Relaxed structures: amorphous Ni54Co27Zr19

A learned potential made each cell by melting and quenching, and DFT then relaxed it at 0 K.

A cell of the glass, with its volume free (Co26Ni53Zr19), relaxed in r2SCAN:
98
Lattice="10.7778 0 0 0 10.7778 0 0 0 10.7778" pbc="T T T"
Zr 6.592 4.656 0.043
Co 2.578 2.547 0.126
Zr 9.539 0.178 0.293
Ni 9.284 4.921 0.333
Co 3.395 5.809 0.413
Ni 7.62 8.862 0.352
Zr 10.143 7.517 0.48
Ni 5.27 9.971 0.514
Co 1.016 5.416 0.927
Zr 2.481 10.65 0.946
Ni 7.088 0.613 1.233
Ni 0.564 1.831 1.191
Co 8.705 2.534 1.183
Ni 4.221 3.703 1.283
Co 2.111 7.815 1.344
Ni 7.521 6.684 1.427
Zr 4.961 7.574 1.845
Ni 0.206 9.637 1.844
Co 6.498 2.781 2.043
Ni 4.628 1.222 2.16
Co 10.398 3.819 2.204
Ni 1.92 3.577 2.337
Co 8.098 4.412 2.497
Ni 5.822 5.089 2.469
Ni 9.661 6.113 2.525
Ni 6.663 9.461 2.527
Co 2.921 5.682 2.649
Ni 8.849 8.433 2.58
Ni 8.804 0.043 2.874
Co 4.21 9.857 3.003
Ni 2.373 1.425 3.116
Co 0.701 7.666 3.104
Ni 0.069 0.963 3.309
Ni 1.918 9.742 3.461
Ni 8.86 2.387 3.702
Co 0.795 5.456 3.702
Zr 4.217 3.33 3.798
Co 2.981 7.665 3.88
Zr 6.63 0.92 4.035
Co 4.713 6.06 4.175
Zr 7.315 6.615 4.246
Ni 10.389 9.507 4.166
Ni 6.867 3.637 4.38
Ni 5.532 8.468 4.429
Co 9.258 4.749 4.602
Ni 4.059 0.815 4.654
Ni 9.752 7.211 4.669
Ni 7.874 9.42 4.66
Zr 0.463 3.083 4.821
Ni 2.633 5.199 5.264
Ni 9.489 0.581 5.414
Co 3.44 9.429 5.439
Zr 1.436 0.285 5.595
Co 1.221 8.122 5.638
Ni 2.821 2.611 5.85
Co 5.33 4.677 5.871
Co 0.35 5.902 6.002
Ni 5.715 10.24 5.965
Co 5.284 2.33 6.144
Ni 7.625 4.728 6.339
Zr 4.143 7.226 6.328
Ni 9.503 8.881 6.279
Ni 7.011 8.212 6.54
Zr 8.128 2.323 6.767
Ni 3.845 0.374 7.001
Ni 9.883 4.193 7.012
Ni 7.799 10.517 7.04
Ni 8.965 6.569 7.07
Ni 1.397 4.074 7.211
Ni 0.21 1.908 7.276
Co 3.769 4.706 7.451
Co 1.992 6.29 7.595
Ni 0.108 10.239 7.637
Ni 0.188 7.808 7.942
Ni 5.934 1.089 7.981
Zr 6.398 6.149 8.002
Zr 2.375 9.163 8.07
Ni 6.051 3.543 8.179
Zr 2.879 2.304 8.338
Ni 9.35 0.846 8.625
Zr 5.542 9.323 8.555
Ni 8.344 4.513 8.737
Zr 8.731 8.819 8.695
Co 10.536 5.712 8.929
Co 3.91 6.62 9
Ni 3.672 0.097 9.488
Ni 1.018 0.829 9.509
Ni 2.003 4.674 9.503
Ni 7.283 0.013 9.654
Ni 7.786 2.376 9.739
Zr 10.592 3.127 9.731
Ni 4.31 4.203 9.693
Ni 8.199 6.639 9.797
Co 1.669 7.013 9.842
Ni 0.699 9.273 10.072
Ni 5.923 7.336 10.283
Zr 5.302 1.784 10.443
Co 3.573 8.45 10.397

A cell of the glass, with its volume free (Co28Ni55Zr19), relaxed in r2SCAN:
102
Lattice="10.8877 0 0 0 10.8877 0 0 0 10.8877" pbc="T T T"
Ni 6.065 1.435 0.056
Ni 10.167 1.402 0.408
Ni 8.039 4.956 0.465
Ni 1.013 8.495 0.542
Ni 10.617 5.962 0.697
Ni 3.762 7.68 0.716
Co 8.064 2.549 0.81
Co 5.332 10.083 0.776
Co 6.001 3.686 0.863
Ni 1.72 1.111 0.997
Co 3.941 2.831 0.955
Co 7.834 0.136 1.238
Zr 1.463 4.071 1.227
Ni 3.813 5.302 1.345
Ni 6.023 7.979 1.336
Co 3.852 0.643 1.641
Ni 1.837 6.668 1.86
Ni 6.235 5.727 2.046
Ni 10.313 7.875 2.05
Zr 10.607 10.453 2.013
Ni 9.726 4.02 2.085
Ni 8.134 8.772 2.152
Ni 8.548 6.278 2.38
Zr 2.767 9.162 2.514
Co 0.323 2.176 2.667
Zr 6.049 1.6 2.763
Co 8.918 1.731 2.812
Ni 7.476 3.869 2.93
Ni 4.279 6.899 3.006
Ni 5.866 9.788 3.017
Co 4.847 4.037 3.071
Co 3.122 2.446 3.213
Ni 1.8 0.431 3.45
Ni 2.716 5.09 3.495
Zr 0.011 5.887 3.612
Ni 0.363 9.106 4.006
Zr 8.2 10.319 4.05
Ni 4.103 0.232 4.066
Zr 6.614 7.343 4.057
Co 1.143 3.444 4.319
Ni 9.201 7.786 4.315
Co 9.483 3.308 4.435
Ni 2.389 7.368 4.373
Co 4.356 8.819 4.583
Ni 8.276 5.44 4.739
Ni 6.115 4.373 4.942
Zr 10.692 0.977 5.027
Co 7.523 2.131 5.069
Co 5.093 2.097 5.273
Ni 2.564 1.61 5.434
Co 3.605 3.861 5.38
Co 4.26 6.16 5.434
Ni 6.129 10.756 5.387
Co 1.819 5.397 5.722
Ni 0.388 7.347 5.723
Zr 2.061 9.721 5.787
Ni 10.276 4.831 5.997
Ni 9.917 9.387 5.988
Co 7.537 8.785 6.227
Ni 8.273 0.223 6.541
Co 6.564 6.227 6.506
Ni 4.159 0.17 6.619
Co 7.809 4.09 6.651
Ni 9.312 2.269 6.799
Ni 2.572 7.275 6.946
Zr 4.937 8.497 6.939
Zr 1.048 3.188 6.973
Zr 9.129 6.921 7.087
Co 5.427 4.173 7.227
Ni 6.457 1.86 7.385
Co 3.879 2.406 7.397
Ni 10.518 0.2 7.513
Ni 2.028 0.779 7.724
Ni 2.989 4.75 7.72
Ni 0.572 8.718 7.717
Ni 0.59 6.074 7.811
Ni 6.568 10.263 7.877
Ni 4.709 6.299 8.144
Ni 9.607 4 8.239
Ni 8.932 9.333 8.329
Ni 2.888 9.374 8.348
Ni 6.896 7.843 8.484
Co 7.459 5.492 8.627
Co 10.782 2.07 9.051
Zr 4.636 0.327 9.18
Zr 8.367 0.941 9.26
Co 5.068 3.139 9.401
Co 7.346 3.349 9.479
Ni 0.931 4.452 9.468
Co 9.583 5.733 9.552
Zr 2.29 7.06 9.605
Ni 10.533 7.784 9.606
Zr 2.399 2.351 9.71
Ni 4.895 8.551 9.696
Zr 0.779 10.422 9.729
Ni 3.342 4.664 10.049
Ni 7.038 9.751 10.14
Zr 5.572 5.963 10.441
Ni 9.89 3.661 10.603
Zr 8.24 7.508 10.795
Ni 9.446 9.71 10.79
Ni 3.046 9.875 10.826

A cell of the glass, with its volume free (Co26Ni53Zr19), relaxed in r2SCAN:
98
Lattice="10.7869 0 0 0 10.7869 0 0 0 10.7869" pbc="T T T"
Ni 6.872 3.738 0.138
Ni 10.375 10.255 0.203
Ni 6.466 1.06 0.356
Ni 2.155 5.493 0.413
Co 2.494 10.376 0.55
Ni 5.074 9.877 0.698
Ni 7.265 6.324 0.8
Co 9.067 4.243 0.896
Zr 2.5 2.755 1.019
Ni 3.513 8.046 1.144
Zr 4.772 5.574 1.255
Zr 7.825 9.41 1.291
Ni 10.474 2.394 1.69
Co 0.478 4.6 1.831
Ni 8.016 2.33 1.947
Ni 5.757 7.926 1.957
Ni 10.505 8.948 2.111
Co 1.1 0.495 2.171
Ni 3.715 0.718 2.179
Zr 5.402 2.683 2.158
Zr 9.417 6.648 2.187
Co 1.372 6.827 2.162
Ni 9.355 0.328 2.293
Ni 7.132 4.591 2.447
Ni 6.313 0.183 2.582
Ni 2.709 4.661 2.738
Co 2.024 9.139 2.77
Ni 4.364 9.425 3.032
Co 9.434 4.152 3.223
Ni 7.084 6.817 3.417
Ni 3.523 2.601 3.874
Ni 4.875 4.812 3.901
Ni 9.296 1.984 3.986
Ni 6.87 2.164 3.998
Zr 3.327 7.032 3.96
Ni 8.791 8.57 3.964
Zr 1.021 2.542 4.078
Co 0.744 5.298 4.09
Ni 0.483 7.734 4.139
Co 2.571 0.168 4.23
Co 4.916 0.675 4.403
Co 6.428 9.089 4.403
Ni 7.941 0.133 4.459
Zr 10.603 10.256 4.514
Ni 9.46 6.202 4.728
Zr 7.225 4.76 5.048
Co 2.729 4.517 5.181
Ni 5.448 6.972 5.314
Co 4.371 9.375 5.412
Ni 9.786 3.85 5.518
Co 2.09 8.994 5.508
Ni 5.308 2.845 5.579
Ni 7.72 7.447 5.753
Ni 7.87 2.333 6.032
Ni 1.526 6.684 6.123
Co 9.968 1.359 6.191
Co 10.121 7.973 6.302
Zr 3.168 1.615 6.429
Co 8.29 9.653 6.373
Ni 4.772 4.909 6.526
Ni 1.179 0.106 6.704
Zr 6.145 0.545 6.728
Ni 0.881 2.822 6.786
Ni 8.782 5.697 6.992
Co 6.052 8.703 7.046
Co 0.228 5.064 7.087
Co 2.517 4.384 7.416
Zr 3.764 7.161 7.353
Ni 3.496 9.949 7.448
Co 6.791 3.899 7.506
Co 6.425 6.327 7.501
Co 9.223 3.302 7.816
Ni 1.464 8.552 7.782
Ni 8.462 0.975 7.883
Ni 4.616 2.962 7.979
Ni 8.141 7.896 8.074
Ni 0.06 1.484 8.485
Ni 10.373 7.037 8.494
Zr 9.977 9.767 8.464
Ni 1.717 6.203 8.797
Ni 6.675 2.06 8.971
Ni 2.43 2.265 9.009
Ni 1.739 10.612 9.066
Co 5.56 5.018 9.221
Ni 7.204 10.215 9.289
Zr 8.334 5.418 9.438
Zr 4.457 0.552 9.491
Co 3.32 4.468 9.494
Zr 0.473 3.918 9.582
Ni 3.439 8.947 9.57
Zr 6.03 7.908 9.807
Ni 3.769 6.698 9.951
Zr 8.877 1.684 10.372
Ni 4.757 2.936 10.404
Ni 9.044 7.981 10.393
Zr 1.143 8.169 10.574
Co 0.881 1.326 10.672
Ni 10.59 6.032 10.762

A cell of the glass, with its volume free (Co28Ni55Zr19), relaxed in r2SCAN:
102
Lattice="10.9087 0 0 0 10.9087 0 0 0 10.9087" pbc="T T T"
Zr 1.678 2.665 0.238
Zr 4.507 1.279 0.608
Zr 9.073 2.273 0.598
Ni 5.836 5.493 0.721
Ni 10.901 0.504 0.932
Ni 10.649 4.343 0.92
Ni 8.178 4.717 0.86
Zr 10.264 6.932 0.95
Ni 7.028 1.011 1.001
Ni 2.31 5.355 0.962
Co 7.536 7.177 1.086
Co 5.297 7.855 1.425
Co 3.027 7.598 1.491
Zr 8.534 9.661 1.625
Ni 6.129 3.23 1.801
Zr 1.219 9.424 2.033
Ni 3.766 9.991 2.045
Ni 3.44 3.45 2.14
Ni 2.282 1.04 2.22
Ni 6.078 10.239 2.294
Ni 4.226 5.77 2.429
Ni 0.31 2.36 2.534
Co 1.314 4.369 2.821
Ni 9.486 0.797 2.967
Ni 9.09 3.343 2.964
Ni 9.887 5.538 2.979
Co 1.48 6.636 2.98
Ni 4.548 1.388 3.096
Zr 7.142 5.368 3.212
Ni 8.565 7.62 3.377
Ni 6.217 8.17 3.511
Zr 7.207 1.601 3.722
Ni 10.024 9.509 3.736
Co 5.025 3.789 3.797
Ni 0.724 0.455 4.008
Zr 3.647 8.079 3.98
Ni 7.708 9.849 4.292
Co 3.007 5.191 4.394
Co 10.714 7.382 4.355
Ni 5.358 10.475 4.443
Ni 3.021 10.735 4.367
Zr 2.454 2.434 4.633
Ni 5.269 6.203 4.684
Co 1.262 9.186 4.691
Co 10.266 2.251 4.819
Zr 0.128 4.583 5.148
Ni 8.863 5.986 5.218
Co 5.091 1.998 5.284
Ni 8.277 3.631 5.251
Co 1.705 6.874 5.588
Ni 7.107 7.502 5.588
Ni 9.132 8.482 5.839
Zr 9.698 0.037 5.909
Co 4.669 4.282 5.938
Ni 5.225 8.689 6.004
Ni 6.847 0.251 6.139
Ni 1.572 0.247 6.446
Co 6.829 5.229 6.353
Co 2.825 8.819 6.395
Ni 3.869 6.598 6.646
Ni 2.405 4.739 6.681
Co 10.535 6.732 6.773
Ni 0.454 8.873 6.824
Zr 4.242 0.136 6.882
Ni 1.085 2.617 7.075
Ni 3.495 2.615 7.056
Co 9.682 2.641 7.052
Zr 6.639 2.671 7.293
Co 8.96 4.782 7.356
Ni 5.915 6.9 7.671
Co 8.427 7.078 7.721
Co 0.386 4.899 7.851
Ni 8.403 0.802 8.021
Ni 1.868 6.937 7.994
Zr 6.949 9.376 8.053
Ni 9.58 9.425 8.249
Ni 4.772 4.507 8.255
Ni 4.341 8.567 8.28
Ni 2.467 1.225 8.714
Zr 1.97 9.468 8.796
Ni 2.453 3.779 8.907
Zr 10.829 0.825 8.998
Co 10.639 7.379 9.03
Ni 4.574 2.276 9.103
Ni 8.475 3.035 9.138
Zr 7.069 5.385 9.346
Co 4.516 10.774 9.376
Co 6.586 0.972 9.494
Ni 10.816 3.324 9.462
Ni 9.559 5.368 9.73
Zr 3.783 6.371 9.751
Co 1.055 5.477 9.965
Ni 6.024 7.662 10.049
Ni 8.5 8.12 10.054
Co 8.541 10.673 10.143
Co 6.359 3.129 10.413
Co 10.621 9.368 10.525
Ni 1.585 7.713 10.628
Ni 3.905 8.984 10.712
Ni 4.127 3.974 10.754
Co 6.311 9.827 10.844
Ni 2.197 10.89 10.876

A cell of the glass, with its volume free (Co26Ni53Zr19), relaxed in r2SCAN:
98
Lattice="10.7832 0 0 0 10.7832 0 0 0 10.7832" pbc="T T T"
Ni 1.382 1.598 0.09
Co 10.476 5.328 0.219
Ni 4.43 9.103 0.216
Co 6.348 2.923 0.306
Ni 8.756 3.25 0.364
Co 8.917 7.674 0.415
Zr 7.354 5.449 0.634
Zr 3.739 2.535 0.723
Ni 3.664 5.294 0.831
Ni 7.755 1.066 1.148
Ni 0.465 7.805 1.126
Ni 2.881 7.601 1.188
Co 0.647 3.493 1.3
Zr 1.55 10.143 1.287
Ni 5.369 7.04 1.586
Co 1.39 5.689 1.837
Zr 6.505 9.632 1.813
Ni 9.386 9.72 1.801
Ni 3.914 0.212 1.897
Ni 5.755 1.546 2.341
Ni 9.794 6.437 2.301
Zr 9.978 1.565 2.354
Ni 5.237 4.045 2.351
Co 9.368 4.275 2.417
Co 7.502 3.064 2.531
Ni 1.79 1.714 2.627
Ni 7.749 7.552 2.615
Ni 2.803 3.931 2.754
Co 4.059 8.874 2.753
Ni 1.8 8.386 3.273
Zr 3.615 6.272 3.408
Ni 7.675 0.83 3.581
Co 0.532 4.123 3.58
Ni 3.933 2.043 3.722
Ni 0.271 10.461 3.663
Zr 6.868 5.354 3.764
Co 5.766 7.94 3.934
Ni 0.88 6.414 4.094
Zr 9.873 8.345 4.123
Co 5.323 10.467 4.179
Ni 7.556 9.436 4.391
Ni 9.407 5.623 4.546
Zr 2.653 10.679 4.488
Ni 0.572 1.732 4.806
Ni 4.412 4.255 4.883
Zr 6.09 2.326 5.036
Zr 9.184 3.088 4.997
Co 2.22 3.357 4.991
Ni 9.202 0.358 5.247
Ni 3.798 8.436 5.24
Ni 7.607 7.139 5.387
Ni 5.258 6.292 5.75
Ni 1.323 8.232 5.718
Ni 2.748 6.289 5.801
Ni 0.692 5.038 5.966
Ni 6.966 0.182 6.247
Ni 7.639 4.837 6.207
Co 5.966 8.766 6.174
Co 0.346 10.316 6.194
Ni 4.579 0.215 6.451
Ni 3.771 2.495 6.497
Ni 8.458 8.985 6.554
Ni 1.968 1.05 6.781
Zr 9.801 6.718 6.936
Ni 10.378 1.714 6.968
Ni 5.691 4.045 7.104
Co 1.29 3.242 7.221
Co 7.826 2.304 7.295
Ni 9.555 4.09 7.363
Ni 4.235 7.499 7.509
Zr 2.889 9.616 7.695
Zr 3.347 4.844 7.819
Co 1.729 7.115 7.898
Co 0.178 8.88 7.928
Zr 6.607 6.463 8.073
Zr 9.047 10.764 8.11
Zr 5.252 1.971 8.516
Ni 0.606 5.143 8.508
Zr 5.983 9.621 8.701
Ni 2.627 2.145 8.842
Ni 8.509 8.155 8.889
Co 0.932 0.273 8.955
Ni 7.373 3.909 8.996
Ni 8.955 5.612 9.224
Zr 10.404 2.864 9.378
Co 7.654 1.542 9.639
Co 10.727 7.217 9.588
Co 4.192 6.998 9.815
Co 5.162 4.661 9.909
Ni 1.959 8.704 9.891
Ni 3.325 0.163 10.017
Co 2.008 4.027 10.202
Co 1.951 6.3 10.23
Co 10.359 9.392 10.228
Ni 6.578 7.833 10.443
Ni 7.965 9.948 10.448
Ni 5.62 0.548 10.741
Ni 9.798 0.744 10.699

A cell of the glass, with its volume free (Co28Ni55Zr19), relaxed in r2SCAN:
102
Lattice="10.8839 0 0 0 10.8839 0 0 0 10.8839" pbc="T T T"
Ni 2.985 7.945 0.036
Co 1.9 1.224 0.168
Zr 4.972 1.439 0.179
Ni 7.316 7.969 0.204
Ni 1.387 9.76 0.153
Zr 9.782 2.838 0.535
Ni 10.442 0.386 0.68
Ni 5.479 4.075 0.736
Ni 0.531 7.676 0.816
Zr 7.806 5.396 0.889
Ni 5.301 6.518 1.016
Ni 7.269 1.787 1.364
Ni 2.14 6.059 1.393
Co 1.324 3.586 1.498
Zr 5 9.048 1.475
Ni 10.453 5.461 1.622
Ni 9.257 7.676 1.684
Zr 7.949 10.176 1.835
Ni 2.936 10.64 1.766
Ni 3.291 2.105 2.092
Ni 2.436 8.294 2.305
Co 0.993 1.376 2.359
Ni 7.024 7.516 2.497
Zr 3.753 4.635 2.588
Co 9.436 1.268 2.736
Co 5.779 2.856 2.779
Co 8.112 3.397 2.831
Zr 0.238 9.768 2.8
Co 5.023 0.595 2.881
Ni 6.349 5.268 3.052
Ni 10.429 3.312 3.171
Ni 0.187 7.249 3.253
Ni 4.763 7.152 3.354
Co 1.001 4.984 3.504
Co 7.146 1.15 3.821
Ni 6.395 9.6 3.811
Zr 8.941 5.694 3.943
Ni 2.522 6.551 3.878
Ni 8.693 8.436 3.881
Ni 3.958 9.451 3.87
Co 2.664 0.539 4.045
Ni 1.926 2.902 3.983
Ni 4.173 2.511 4.424
Co 9.017 10.808 4.532
Co 0.244 1.313 4.588
Ni 1.839 8.689 4.632
Co 6.618 7.187 4.755
Ni 4.764 4.998 4.967
Ni 9.053 2.353 5.076
Zr 6.861 3.53 5.136
Ni 5.112 0.359 5.269
Ni 10.419 8.814 5.355
Co 0.176 3.566 5.499
Zr 0.545 6.312 5.737
Co 5.318 8.895 5.781
Co 2.614 4.341 5.874
Ni 1.029 10.521 5.876
Zr 3.682 7.135 6.019
Co 2.539 1.592 6.094
Ni 8.857 7.111 6.233
Zr 7.719 9.344 6.216
Ni 3.253 9.991 6.243
Ni 7.241 1.055 6.358
Co 6.73 5.782 6.44
Ni 9.041 4.684 6.535
Co 9.834 0.377 6.645
Zr 4.746 2.537 6.982
Ni 1.39 8.35 6.991
Co 0.711 1.985 7.287
Ni 4.58 5.142 7.47
Co 0.339 4.331 7.667
Ni 5.713 7.444 7.709
Ni 10.069 9.13 7.772
Ni 6.884 3.961 7.942
Ni 2.084 6.132 7.886
Zr 8.912 2.419 7.976
Zr 5.197 10.317 8.028
Co 10.389 6.66 8.104
Co 2.584 3.782 8.225
Co 8.101 6.141 8.279
Zr 1.72 10.495 8.436
Ni 8.14 10.651 8.369
Co 3.376 8.293 8.486
Ni 6.516 1.513 8.763
Co 7.647 8.298 8.796
Co 3.203 1.699 9.005
Ni 10.407 0.661 9.135
Ni 4.998 3.466 9.346
Ni 9.372 4.502 9.318
Ni 1.091 7.954 9.367
Ni 0.825 2.698 9.559
Ni 6.29 5.647 9.663
Co 5.306 8.16 9.844
Zr 3.823 5.796 9.902
Zr 0.81 5.296 10.187
Ni 3.691 10.176 10.231
Ni 7.347 3.257 10.25
Ni 9.466 6.737 10.347
Zr 9.677 9.241 10.27
Ni 6.558 10.233 10.312
Ni 8.337 0.932 10.396
Ni 2.999 3.469 10.791
